Relaxed structures: I4/mmm In(110) on P63/mmc Os(0001)

3 cells of In(110) on 5 of Os(0001), with [001] along [1-100]; the film is strained by +0.1% and −2.8% in the plane and +3.2% along its normal. The learned potential PET-MAD placed the film on the substrate, for up to three pairs of terminations. DFT then relaxed up to 6 Å on each side of the interface, with the rest of the substrate held and the rest of the film rigid, and the same atoms of each slab alone.

The interface (In15Os30), relaxed in r2SCAN+rVV10:
45
Lattice="0 4.7258 0 -6.8211 -2.3629 0 0 0 35.84" pbc="T T F"
Os -6.818 -0.785 6.695
Os -4.089 -0.785 6.695
Os -5.454 1.578 6.695
Os -2.725 1.578 6.695
Os -1.361 3.941 6.695
Os -5.454 -1.574 8.782
Os -6.818 0.789 8.782
Os -4.09 0.789 8.782
Os -1.361 0.789 8.782
Os -2.726 3.152 8.782
Os -4.092 -0.787 10.962
Os -5.456 1.576 10.962
Os -2.728 1.576 10.962
Os 0.001 1.576 10.962
Os -1.364 3.938 10.962
Os -5.455 -1.574 13.163
Os -4.092 0.79 13.162
Os -1.366 0.79 13.163
Os -2.73 3.153 13.162
Os 0.001 3.154 13.161
Os -4.093 -0.78 15.304
Os -5.455 1.573 15.304
Os -2.728 1.582 15.303
Os -0.001 1.573 15.295
Os -1.365 3.936 15.3
Os -5.464 -1.581 17.392
Os -4.083 0.793 17.398
Os -1.355 0.78 17.39
Os 0 3.148 17.378
Os -2.735 3.154 17.396
In -4.425 -0.531 19.774
In -2.345 1.846 19.775
In -6.803 2.164 19.754
In -6.799 -0.164 21.968
In -2.247 -0.297 22.087
In -4.546 2.061 22.09
In -4.527 -0.303 24.396
In -6.801 2.06 24.396
In -2.253 2.06 24.396
In -6.801 -0.309 26.766
In -2.254 -0.309 26.766
In -4.528 2.054 26.766
In -4.527 -0.304 29.155
In -6.801 2.059 29.155
In -2.253 2.059 29.155

The strained slab of I4/mmm In(110) alone (In15), relaxed in r2SCAN+rVV10:
15
Lattice="0 4.7258 0 -6.8211 -2.3629 0 0 0 23.04" pbc="T T F"
In -4.489 -0.281 6.762
In -6.763 2.082 6.762
In -2.215 2.082 6.762
In -6.763 -0.283 9.151
In -2.216 -0.283 9.151
In -4.489 2.08 9.151
In -4.488 -0.282 11.52
In -6.762 2.081 11.52
In -2.214 2.081 11.52
In -6.762 -0.288 13.889
In -2.215 -0.288 13.889
In -4.488 2.075 13.889
In -4.488 -0.283 16.278
In -6.761 2.08 16.278
In -2.214 2.08 16.278
